Relaxed structures: amorphous SiO2/HfO2 with an oxide layer of 50% Ge and 50% Sn

Each slab has the added oxide between SiO2 below and HfO2 above. Learned potentials melted, quenched and relaxed it. DFT then relaxed only its middle, for up to 12 steps.

A slab (Ge4Hf24O112Si24Sn4), relaxed in r2SCAN:
168
Lattice="10.5 0 0 0 10.5 0 0 0 29" pbc="T T F"
O 3.78 10.468 5.011
O 1.109 0.936 5.09
O 9.047 0.356 5.301
O 6.567 9.819 5.27
O 8.426 7.992 5.428
Si 2.573 0.771 5.771
Si 8.095 9.594 5.802
Si 10.237 1.318 5.925
O 10.096 2.97 5.935
O 6.473 6.124 5.927
Si 5.128 10.182 5.935
O 3.135 2.263 6.109
O 8.878 5.301 6.174
Si 7.968 6.648 6.284
O 5.051 3.951 6.455
O 5.435 1.147 6.617
O 4.681 8.892 6.821
Si 4.541 2.48 6.905
Si 9.962 4.317 6.897
Si 5.628 5.337 7.078
O 0.673 5.413 7.177
O 2.347 10.496 7.207
O 8.275 9.634 7.415
O 10.433 0.871 7.48
O 2.32 7.533 7.596
O 4.578 6.407 7.685
Si 3.906 7.888 7.834
O 7.896 7.128 7.853
Si 0.96 6.769 8.071
O 10.276 7.886 8.058
Si 1.273 0.52 8.311
O 9.624 3.639 8.344
O 6.603 4.826 8.276
Si 8.754 8.41 8.367
O 4.354 2.448 8.512
O 1.804 1.987 8.76
O 3.966 8.697 9.218
Si 3.042 2.809 9.422
O 2.887 4.42 9.511
O 0.953 9.998 9.49
Si 7.171 5.494 9.611
O 1.137 6.315 9.631
Si 9.389 3.517 9.919
O 8.443 8.731 9.901
O 8.514 4.884 10.225
O 8.392 2.298 10.295
O 6.363 6.381 10.437
Si 2.361 5.634 10.466
O 0.3 3.248 10.714
O 3.534 6.691 10.76
Si 3.746 8.295 10.764
O 2.875 2.328 10.972
Si 1.036 9.778 11.106
O 2.416 9.017 11.403
O 5.016 8.832 11.524
Si 8.681 9.122 11.473
Si 1.351 2.301 11.597
O 8.23 0.16 11.732
O 0.893 0.764 11.733
O 10.28 8.932 11.684
Si 8.084 1.77 11.801
O 1.869 5.197 11.934
O 6.561 2.115 12.209
O 7.796 8.325 12.603
O 9.103 2.442 12.857
O 1.451 2.909 13.087
Sn 6.045 9.012 13.136
Si 1.536 4.523 13.353
O 5.304 0.24 13.575
Si 5.865 1.731 13.62
O 4.579 2.71 13.79
O 0.1 4.964 13.909
O 5.271 5.54 14.161
O 4.788 8.22 14.446
Sn 9.406 3.518 14.454
O 2.681 4.752 14.473
Ge 4.296 4.156 14.666
O 6.945 1.732 14.824
O 8 4.398 15.409
Ge 5.236 6.796 15.36
O 1.529 8.195 15.496
O 10.279 2.436 15.77
O 9.233 7.882 15.818
O 6.969 9.195 15.889
Sn 3.181 8.964 16.123
O 1.397 0.193 16.19
O 6.788 6.652 16.218
O 4.895 4.046 16.304
Si 7.788 7.954 16.532
Sn 0.062 9.182 16.45
Hf 7.083 0.654 16.561
O 4.029 7.07 16.583
O 4.376 10.409 16.639
Ge 1.058 1.833 16.743
O 2.507 2.757 16.869
O 9.011 0.148 16.971
Hf 6.925 4.384 17.018
O 6.952 2.535 17.481
Hf 3.786 3.59 18.148
O 8.098 7.881 18.165
O 2.822 8.702 18.218
O 6.583 0.135 18.416
O 0.496 1.63 18.415
O 2.683 5.329 18.374
O 0.112 9.07 18.45
O 5.292 5.169 18.474
O 10.452 5.697 18.475
O 7.913 5.138 18.645
O 5.305 8.474 18.648
Hf 4.334 10.314 18.702
O 4.645 1.841 18.767
Hf 3.944 6.915 18.79
Hf 9.302 0.389 19.069
Ge 9.12 6.598 19.178
O 8.358 1.993 19.656
O 2.655 0.102 19.903
O 2.711 3.397 19.885
Hf 1.314 5.244 19.931
Hf 6.479 1.657 19.982
Hf 1.448 8.857 19.956
Hf 6.508 5.288 20.143
Hf 6.753 8.672 20.077
Hf 1.493 1.877 20.196
O 2.498 7.084 20.197
O 8.188 9.902 20.323
O 7.861 6.895 20.448
O 5.253 6.839 20.532
O 10.463 7.074 20.482
O 0.205 0.082 20.569
O 0.264 3.523 20.583
O 5.729 3.477 20.56
O 5.41 10.384 20.585
O 1.301 1.717 22.21
O 6.554 1.717 22.215
O 1.304 5.213 22.208
O 6.553 5.218 22.216
O 1.303 8.714 22.209
O 6.556 8.714 22.214
O 4.028 1.719 22.412
O 9.274 1.718 22.403
O 4.026 5.22 22.41
O 9.276 5.22 22.403
O 4.026 8.721 22.411
O 9.278 8.718 22.404
Hf 5.142 3.471 22.7
Hf 10.39 3.469 22.689
Hf 5.14 6.971 22.702
Hf 10.392 6.969 22.69
Hf 5.142 10.47 22.703
Hf 10.391 10.47 22.691
Hf 2.555 1.718 23.796
Hf 7.808 1.716 23.797
Hf 2.554 5.216 23.796
Hf 7.809 5.219 23.797
Hf 2.553 8.717 23.797
Hf 7.81 8.715 23.797
O 1.261 3.469 24.164
O 3.702 3.469 24.224
O 6.514 3.471 24.172
O 8.955 3.469 24.216
O 1.26 6.968 24.165
O 3.7 6.969 24.225
O 6.514 6.973 24.172
O 8.957 6.967 24.22
O 1.262 10.468 24.165
O 3.702 10.469 24.227
O 6.516 10.468 24.172
O 8.957 10.467 24.219

A slab (Ge4Hf24O112Si24Sn4), relaxed in r2SCAN:
168
Lattice="10.5 0 0 0 10.5 0 0 0 29" pbc="T T F"
O 0.8 4.905 5.069
O 2.121 7.28 5.053
O 0.813 2.128 5.415
O 10.127 7.461 5.424
O 3.674 9.359 5.359
O 4.831 1.484 5.463
O 3.021 3.514 5.53
Si 0.868 6.426 5.637
O 6.137 9.443 5.694
Si 1.425 3.586 5.818
O 0.05 10.174 5.828
Si 4.831 10.38 5.937
Si 3.241 7.932 6.025
Si 4.372 2.923 6.219
O 5.405 4.219 6.203
O 4.287 6.705 6.21
O 6.742 6.724 6.446
Si 9.913 8.779 6.378
Si 0.687 0.964 6.565
O 8.355 8.876 6.608
Si 6.857 8.357 6.69
Si 5.452 5.758 6.817
O 2.126 0.716 7.307
O 1.055 6.288 7.256
O 1.073 3.748 7.393
O 2.691 8.242 7.543
O 4.603 10.493 7.529
O 10.264 1.556 7.788
O 4.023 2.496 7.762
O 0.096 8.623 7.84
Si 1.317 7.613 8.146
Si 3.498 0.993 8.16
O 6.269 8.581 8.176
O 5.309 5.519 8.423
Si 0.381 2.865 8.548
O 9.6 3.603 9.225
O 3.417 0.586 9.716
O 1.48 2.686 9.712
O 1.509 7.257 9.694
O 7.16 4.349 9.78
Si 6.098 5.559 9.839
Si 6.403 8.532 9.755
O 7.858 1.726 9.889
Si 8.305 3.281 10.138
O 6.804 7.002 10.118
O 7.575 9.549 10.157
O 5.017 9.013 10.433
Si 8.014 0.433 10.855
Si 3.822 10.016 10.875
O 5.066 5.393 11.044
Si 1.843 7.622 11.244
O 9.535 0.155 11.347
Si 1.715 3.062 11.271
O 2.566 9.082 11.281
O 3.099 3.841 11.479
O 8.596 3.381 11.724
O 0.584 4.048 11.899
O 2.792 6.473 11.896
O 1.683 1.637 12.039
Si 3.801 5.201 12.006
O 0.424 7.718 12.029
O 4.282 0.39 12.161
O 7.113 0.656 12.186
Sn 9.796 9.174 12.624
Si 9.765 3.716 12.783
Ge 5.637 1.117 12.944
O 5.619 2.832 13.057
O 8.01 8.655 13.241
O 4.364 5.018 13.528
Ge 0.915 1.312 13.569
O 10.076 2.418 13.723
O 9.313 4.932 13.723
O 0.412 10.178 13.862
Si 5.431 3.986 14.21
O 5.772 0.384 14.557
O 6.843 4.681 14.566
O 2.192 1.527 14.745
Sn 7.098 9.341 14.836
Si 8.373 5.025 15.051
O 2.836 9.103 15.475
O 4.837 3.295 15.553
O 8.435 6.51 15.643
O 5.687 8.391 15.768
Ge 2.388 0.233 15.904
O 7.468 1.554 16.141
O 8.967 3.921 16.101
O 8.542 9.438 16.085
Sn 5.538 1.723 16.487
O 0.563 7.321 16.524
O 3.839 0.687 16.841
Sn 9.22 7.827 16.949
O 0.98 10.449 16.89
Hf 2.256 8.053 17.05
Ge 8.417 2.651 17.163
O 4.06 6.966 17.302
Si 5.475 7.828 17.265
O 6.715 6.925 17.738
O 7.146 3.415 18.091
O 9.476 1.734 18.241
O 5.303 9.018 18.435
O 5.465 1.558 18.475
O 9.207 6.688 18.628
O 9.577 9.175 18.575
O 2.371 9.287 18.68
Hf 0.38 0.322 18.84
O 2.063 4.238 18.777
O 1.972 6.774 18.788
O 2.187 1.351 18.896
O 9.32 4.268 18.862
Hf 7.483 5.373 18.923
O 5.491 4.752 19.016
Hf 3.912 0.356 19.072
Hf 3.691 5.516 19.13
Hf 0.396 5.487 19.262
Hf 5.876 2.886 20.123
Hf 9.116 2.814 20.324
Hf 2.168 2.853 20.331
O 7.324 6.972 20.327
O 4.025 7.098 20.319
Hf 9.097 8.197 20.303
O 0.319 1.739 20.439
O 7.457 1.784 20.44
Hf 2.119 8.162 20.379
Hf 5.799 8.298 20.379
O 4.055 1.868 20.476
O 0.327 7.009 20.632
O 7.463 4.33 20.729
O 0.501 9.574 20.671
O 0.474 4.279 20.832
O 3.657 4.392 20.79
O 7.441 9.45 20.768
O 3.97 9.619 20.751
O 2.174 3.172 22.415
O 5.671 3.174 22.417
O 9.172 3.168 22.419
O 2.173 8.42 22.431
O 5.671 8.421 22.431
O 9.172 8.417 22.43
O 2.173 0.446 22.619
O 5.676 0.446 22.621
O 9.173 0.441 22.623
O 2.172 5.698 22.616
O 5.678 5.698 22.621
O 9.175 5.696 22.617
Hf 0.423 4.583 22.901
Hf 3.924 4.586 22.901
Hf 7.425 4.584 22.904
Hf 0.425 9.832 22.915
Hf 3.923 9.833 22.915
Hf 7.422 9.831 22.917
Hf 2.174 1.922 24
Hf 5.674 1.922 24.002
Hf 9.174 1.917 24.003
Hf 2.174 7.165 24.01
Hf 5.675 7.167 24.012
Hf 9.175 7.164 24.01
O 0.424 0.774 24.433
O 3.924 0.775 24.431
O 7.424 0.772 24.436
O 0.426 3.212 24.372
O 3.92 3.214 24.372
O 7.42 3.211 24.374
O 0.423 6.018 24.432
O 3.924 6.019 24.43
O 7.429 6.018 24.435
O 0.424 8.459 24.386
O 3.922 8.459 24.386
O 7.419 8.458 24.388

A slab (Ge4Hf24O112Si24Sn4), relaxed in r2SCAN:
168
Lattice="10.5 0 0 0 10.5 0 0 0 29" pbc="T T F"
O 8.537 1.519 5.129
O 7.318 6.586 5.231
O 7.627 9.33 5.165
O 8.149 4.062 5.404
O 9.685 7.836 5.361
O 0.241 3.421 5.472
O 1.026 5.926 5.635
Si 9.214 2.897 5.788
O 5.529 4.662 5.776
Si 8.112 7.9 5.795
Si 7.677 0.293 5.86
O 2.837 4.144 6.023
Si 7.079 5.138 5.966
Si 0.442 7.311 6.214
O 6.146 0.677 6.293
Si 1.261 4.443 6.273
O 1.574 8.473 6.48
Si 4.309 4.074 6.702
O 4.557 2.524 7.014
O 8.451 0.153 7.278
O 9.367 2.627 7.386
O 7.882 7.853 7.416
Si 5.653 1.527 7.613
O 7.405 5.312 7.557
O 10.353 6.924 7.665
O 3.285 7.091 7.777
O 0.984 4.418 7.893
Si 2.449 8.462 7.863
Si 8.473 1.536 8.146
O 4.376 4.827 8.136
O 7.002 2.208 8.216
O 3.362 9.729 8.211
Si 7.291 6.694 8.405
O 5.745 7.101 8.554
Si 4.351 6.326 8.712
O 5.163 0.774 8.925
O 1.393 8.609 9.045
Si 0.095 7.661 9.114
O 2.23 2.468 9.229
Si 1.148 3.69 9.328
Si 4.083 10.273 9.516
O 9.395 8.632 9.555
O 8.639 1.027 9.692
O 8.139 6.444 9.818
O 10.345 3.151 10.073
O 6.354 4.345 10.105
O 3.569 6.486 10.174
O 0.616 6.691 10.325
O 4.848 9.135 10.34
O 1.887 4.596 10.489
O 3.168 0.497 10.609
Si 2.916 2.087 10.645
Si 2.099 6.148 10.841
O 4.223 2.933 10.959
Si 7.855 1 11.103
Si 5.748 3.331 11.23
O 6.536 1.887 11.273
O 6.58 7.507 11.302
Sn 8.621 8.186 11.267
O 7.263 9.899 11.396
Sn 7.291 5.441 11.512
Si 5.851 8.905 11.536
O 1.912 2.318 11.906
Hf 10.118 3.012 12.065
O 8.878 4.422 12.063
O 10.075 9.235 12.075
O 8.947 1.4 12.224
O 2.199 6.553 12.412
O 6.006 4.261 12.555
O 8.305 6.898 12.832
O 5.173 8.948 12.963
O 1.545 0.382 13.49
Si 1.907 1.965 13.545
Ge 0.192 9.826 13.557
O 0.655 2.921 13.849
O 10.366 5.914 14.015
Ge 1.397 6.737 13.952
O 3.317 2.153 14.307
Si 8.872 6.454 14.329
O 0.841 8.37 14.386
Si 5.351 8.793 14.568
O 9.521 10.297 14.786
O 8.013 5.192 14.867
O 6.752 9.596 14.952
O 2.281 6.033 15.245
O 4.012 9.385 15.17
O 5.82 1.627 15.28
O 8.759 2.409 15.314
O 5.798 7.416 15.323
Sn 7.647 0.823 15.428
O 8.734 7.67 15.402
Si 4.402 2.361 15.544
O 4.567 3.956 15.735
Ge 8.62 4.001 16.03
O 1.515 9.971 16.285
Hf 10.228 9.087 16.415
O 10.157 4.576 16.619
Hf 7.056 8.232 16.727
O 3.692 1.605 16.88
Hf 1.407 5.401 16.914
Hf 3.316 10.11 16.858
O 8.163 10.149 17.014
Sn 5.551 4.885 17.147
O 0.51 7.304 17.149
O 7.335 3.881 17.199
O 5.457 9.371 17.592
O 2.182 3.836 17.789
O 3.939 5.995 17.781
O 6.603 6.491 17.879
O 8.824 8.074 17.959
O 10.48 10.035 18.196
O 5.174 3.255 18.371
Ge 10.246 7.115 18.824
O 2.993 9.707 18.843
Hf 3.232 2.817 18.992
O 1.39 6.247 19.069
Hf 8.623 9.928 19.187
O 7.089 0.76 19.322
O 9.204 5.838 19.417
Hf 5.322 9.753 19.528
Hf 3.293 6.353 19.567
O 1.917 1.58 19.696
Hf 6.4 2.604 19.748
Hf 7.351 6.393 19.796
O 7.076 8.562 19.764
Hf 1.161 10.341 19.761
O 6.939 4.519 20.019
O 4.693 1.275 20.066
O 10.108 8.371 20.116
O 9.774 0.77 20.202
O 3.791 4.536 20.167
O 4.429 7.959 20.153
O 0.619 2.866 21.785
O 5.867 2.87 21.765
O 0.618 6.37 21.788
O 5.865 6.375 21.767
O 0.619 9.873 21.787
O 5.864 9.881 21.763
O 3.338 2.873 21.969
O 8.592 2.867 21.973
O 3.335 6.374 21.965
O 8.592 6.371 21.975
O 3.335 9.874 21.967
O 8.591 9.87 21.971
Hf 4.455 1.124 22.247
Hf 4.453 4.624 22.248
Hf 4.452 8.125 22.246
Hf 9.71 1.119 22.267
Hf 9.707 4.619 22.27
Hf 9.708 8.122 22.27
Hf 1.874 2.87 23.367
Hf 7.115 2.869 23.354
Hf 1.874 6.372 23.368
Hf 7.115 6.372 23.354
Hf 1.874 9.872 23.368
Hf 7.115 9.873 23.352
O 0.579 1.123 23.745
O 5.822 1.128 23.724
O 0.577 4.621 23.744
O 5.822 4.626 23.721
O 0.578 8.123 23.745
O 5.822 8.131 23.717
O 3.023 1.121 23.785
O 8.265 1.118 23.786
O 3.021 4.623 23.783
O 8.261 4.619 23.785
O 3.022 8.121 23.784
O 8.262 8.122 23.787

A slab (Ge4Hf24O112Si24Sn4), relaxed in r2SCAN:
168
Lattice="10.5 0 0 0 10.5 0 0 0 29" pbc="T T F"
O 0.289 7.352 5.21
O 8.168 8.371 5.208
O 5.524 9.154 5.34
O 7.539 0.433 5.368
O 8.546 5.795 5.418
O 2.95 8.216 5.415
O 7.878 3.098 5.744
Si 9.219 7.242 5.742
Si 7.068 9.426 5.81
O 3.415 0.221 6.07
O 9.895 1.526 6.137
O 10.325 4.081 6.115
Si 1.636 7.568 6.136
Si 4.06 9.236 6.069
Si 8.265 1.59 6.245
Si 8.732 4.411 6.236
O 1.94 2.366 6.263
Si 0.412 2.685 6.68
O 2.099 6.208 6.909
Si 2.875 1.327 7.114
O 1.203 8.597 7.326
O 9.375 7.399 7.36
O 7.112 9.356 7.442
O 4.313 8.902 7.62
O 7.849 1.303 7.824
O 4.19 2.051 7.76
O 8.316 4.594 7.78
Si 10.303 8.498 8.123
O 9.588 9.929 8.074
O 1.874 0.763 8.304
O 0.317 2.795 8.308
O 5.764 4.244 8.309
O 3.12 4.274 8.334
Si 2.657 5.803 8.383
Si 8.041 10.284 8.409
Si 4.426 3.384 8.662
O 3.954 6.67 8.839
Si 7.191 4.783 8.949
Si 4.139 8.266 9.043
Si 0.947 1.684 9.326
O 6.896 6.324 9.412
O 1.53 5.831 9.518
O 10.474 7.899 9.605
O 5.51 8.478 9.845
O 2.903 8.878 9.899
O 7.942 10.223 10.005
O 10.328 0.888 10.161
O 4.459 3.066 10.254
O 7.792 4.121 10.326
O 1.931 2.374 10.424
Si 0.504 6.631 10.442
Si 6.315 7.296 10.574
O 3.885 0.612 10.807
Si 9.198 0.066 11.018
O 9.861 5.649 10.971
Si 3.403 2.137 11.055
Si 3.124 9.777 11.258
Si 8.72 4.652 11.579
O 7.43 7.883 11.581
O 5.309 6.533 11.721
O 1.397 7.181 11.741
O 9.762 9.236 11.701
O 1.804 10.15 12.107
O 8.604 0.99 12.185
O 4.029 8.856 12.222
O 9.398 3.413 12.365
O 3.428 2.404 12.64
Sn 3.392 7.066 12.568
O 7.934 5.409 12.759
Sn 0.665 8.781 12.961
O 3.376 5.2 13.132
Si 9.108 2.084 13.249
Sn 6.866 6.963 13.236
O 10.486 1.657 13.982
O 4.853 0.651 14.065
Si 3.748 1.832 14.118
O 2.153 7.818 14.088
O 5.648 8.188 14.172
O 7.914 2.171 14.347
O 9.79 8.676 14.378
O 5.949 5.41 14.501
Ge 4.259 4.787 14.575
O 2.409 1.434 14.9
O 4.43 3.108 14.918
Ge 5.352 9.717 14.977
O 7.884 6.884 15.264
Si 0.867 1.709 15.359
Ge 9.46 7.631 15.722
O 3.671 5.826 15.796
O 0.236 6.454 15.766
O 6.872 10.238 15.778
Ge 6.999 5.466 15.944
Hf 2.144 7.027 16.014
O 4.032 9.347 16.019
O 0.719 3.159 16.083
Sn 7.454 1.709 16.161
O 7.955 4.068 16.206
O 0.392 0.456 16.276
O 9.236 8.544 17.223
O 2.053 8.445 17.372
O 6.249 5.628 17.531
O 8.521 0.686 17.602
O 6.391 2.619 17.557
Hf 0.396 4.334 17.674
O 1.879 5.779 17.69
O 5.702 8.212 17.826
O 9.184 5.651 17.946
Hf 0.626 9.841 17.912
O 5.636 0.214 17.986
O 2.37 0.373 18.043
Hf 3.984 9.524 18.057
Hf 7.291 9.463 18.052
O 9.334 3.114 18.3
Hf 7.619 4.178 18.394
O 1.301 3.159 18.918
O 4.11 2.792 19.294
Hf 5.638 6.792 19.322
O 0.459 8.143 19.328
Hf 5.667 1.652 19.412
Hf 2.207 6.734 19.435
O 3.79 8.04 19.404
O 7.608 8.003 19.421
Hf 8.99 1.541 19.459
Hf 2.478 1.767 19.495
Hf 9.354 6.952 19.458
O 0.259 0.429 19.651
O 7.481 0.141 19.844
O 4.044 0.244 19.94
O 7.373 2.773 19.882
O 7.316 5.511 19.908
O 0.442 5.571 19.922
O 3.978 5.629 19.857
O 2.195 1.422 21.54
O 5.691 1.419 21.538
O 9.194 1.417 21.538
O 2.187 6.671 21.534
O 5.694 6.668 21.536
O 9.196 6.668 21.536
O 2.192 4.144 21.729
O 5.694 4.143 21.73
O 9.194 4.139 21.725
O 2.194 9.396 21.73
O 5.693 9.392 21.728
O 9.194 9.392 21.727
Hf 0.444 0.012 22.021
Hf 3.944 0.013 22.022
Hf 7.444 0.01 22.02
Hf 0.442 5.262 22.018
Hf 3.943 5.26 22.017
Hf 7.445 5.259 22.018
Hf 2.193 2.677 23.122
Hf 5.693 2.675 23.121
Hf 9.194 2.675 23.12
Hf 2.192 7.925 23.118
Hf 5.693 7.925 23.118
Hf 9.194 7.924 23.119
O 0.444 1.384 23.493
O 3.944 1.385 23.494
O 7.443 1.383 23.49
O 0.441 3.826 23.547
O 3.943 3.827 23.547
O 7.445 3.826 23.548
O 0.443 6.633 23.492
O 3.939 6.635 23.485
O 7.445 6.633 23.488
O 0.442 9.075 23.548
O 3.944 9.075 23.547
O 7.442 9.074 23.547

A slab (Ge4Hf24O112Si24Sn4), relaxed in r2SCAN:
168
Lattice="10.5 0 0 0 10.5 0 0 0 29" pbc="T T F"
O 8.62 4.161 5.192
O 0.747 5.16 5.35
O 5.714 4.137 5.384
O 2.702 7.331 5.477
O 5.277 7.773 5.664
O 3.892 2.138 5.812
O 7.341 6.293 5.801
Si 7.195 4.681 5.862
Si 10.064 4.243 6.011
O 3.81 9.864 5.989
O 3.202 4.806 6.1
Si 2.022 5.938 6.067
Si 4.367 3.67 6.234
Si 3.845 8.242 6.231
O 0.061 2.708 6.361
O 7.486 8.92 6.45
Si 6.628 7.547 6.517
O 9.301 0.423 6.63
Si 3.911 0.792 6.77
Si 8.727 9.537 7.281
O 7.202 4.192 7.4
O 1.394 6.51 7.449
O 9.757 8.275 7.363
Si 9.943 1.676 7.485
O 9.688 4.899 7.463
O 2.667 0.768 7.78
O 5.21 1.019 7.766
O 4.679 3.568 7.824
O 3.847 7.892 7.835
O 6.277 7.185 8.084
Si 0.535 7.675 8.17
Si 8.517 4.153 8.32
O 8.979 2.593 8.436
O 1.433 8.998 8.414
O 0.371 0.977 8.616
O 8.257 10.079 8.731
Si 1.675 0.043 8.817
Si 5.148 2.332 8.752
Si 4.896 7.31 8.942
O 10.424 7 9.527
O 6.437 2.827 9.648
O 8.506 5.031 9.675
O 4.236 6.042 9.672
O 4.166 1.82 9.989
O 5.167 8.407 10.07
Si 8.264 0.053 10.248
O 1.929 0.048 10.428
Si 9.559 5.995 10.457
O 6.68 0.029 10.572
O 8.883 1.448 10.631
O 9.008 9.366 11.073
Si 4.153 5.511 11.21
Si 5.791 9.343 11.196
Si 6.369 3.241 11.253
O 0.094 5.034 11.283
O 5.364 4.488 11.367
Si 4.348 1.284 11.532
O 2.681 4.895 11.536
O 8.707 6.812 11.567
O 4.587 10.186 11.856
Si 1.741 0.458 12.007
O 7.771 3.563 11.955
Si 8.373 8.29 12.089
O 5.617 2.083 12.152
O 6.763 8.513 12.201
O 2.959 1.503 12.322
Sn 9.272 2.324 12.329
Si 1.339 5.478 12.255
O 4.412 6.699 12.281
O 0.414 1.253 12.415
O 1.491 7.1 12.37
O 1.881 9.609 12.947
O 8.257 0.949 13.47
O 9.101 8.596 13.511
Si 1.807 8.122 13.593
O 0.986 4.961 13.733
Ge 4.461 6.404 14.009
O 9.25 3.246 14.189
O 3.971 4.734 14.33
Ge 9.208 10.144 14.283
O 3.227 7.668 14.447
O 6.07 6.733 14.543
O 0.844 7.96 14.872
O 0.074 0.329 15.025
Hf 7.559 2.191 15.123
O 6.703 3.866 15.345
Hf 10.348 4.513 15.287
O 7.911 10.098 15.484
O 3.059 1.649 15.566
O 1.2 3.077 15.746
O 8.903 5.844 15.822
Sn 3.081 3.86 15.867
O 5.279 8.997 15.918
Sn 4.111 0.049 15.967
O 5.782 1.386 16.101
Sn 6.754 5.693 16.09
O 2.227 5.62 16.403
Ge 6.936 9.064 16.448
Hf 1.15 1.107 16.522
Hf 1.98 7.585 16.519
O 2.348 9.754 16.471
O 8.772 2.064 16.601
O 4.955 5.812 17.047
O 7.395 7.521 17.102
O 10.476 4.715 17.537
O 4.131 3.372 17.561
Ge 5.177 1.977 17.713
O 7.55 5.055 17.845
O 0.395 7.649 17.767
O 10.336 10.477 17.796
Hf 9.243 6.258 17.934
O 4.236 0.476 18.007
O 7.204 9.968 17.95
O 1.218 2.225 18.247
Hf 8.641 1.033 18.321
O 3.15 7.69 18.279
O 6.63 2.195 18.639
Hf 4.163 5.86 18.798
Hf 0.559 3.767 19.228
Hf 0.121 9.098 19.267
O 9.116 2.603 19.383
Hf 7.454 3.921 19.437
O 5.363 7.595 19.386
O 8.938 7.755 19.353
Hf 3.899 9.256 19.366
Hf 7.083 8.608 19.516
O 2.189 4.992 19.66
O 5.649 4.912 19.826
O 9.186 5.102 19.798
O 2.009 9.846 19.783
O 8.997 10.222 19.903
O 5.665 10.085 19.96
O 0.35 3.729 21.489
O 3.848 3.734 21.487
O 7.357 3.729 21.489
O 0.353 8.978 21.497
O 3.852 8.982 21.494
O 7.361 8.977 21.498
O 0.349 1.006 21.692
O 3.85 1.008 21.686
O 7.353 1.004 21.691
O 0.351 6.256 21.69
O 3.853 6.26 21.682
O 7.354 6.257 21.686
Hf 2.102 5.146 21.971
Hf 5.602 5.147 21.97
Hf 9.103 5.144 21.975
Hf 2.099 10.394 21.979
Hf 5.601 10.395 21.979
Hf 9.102 10.392 21.983
Hf 0.35 2.483 23.077
Hf 3.849 2.484 23.071
Hf 7.351 2.481 23.075
Hf 0.353 7.729 23.081
Hf 3.854 7.73 23.077
Hf 7.356 7.728 23.08
O 2.099 3.779 23.445
O 5.599 3.777 23.441
O 2.101 1.338 23.501
O 5.599 1.337 23.499
O 9.099 1.335 23.505
O 9.1 3.777 23.451
O 2.106 6.583 23.498
O 5.603 6.584 23.498
O 9.102 6.582 23.503
O 2.101 9.026 23.453
O 5.604 9.026 23.451
O 9.106 9.024 23.46
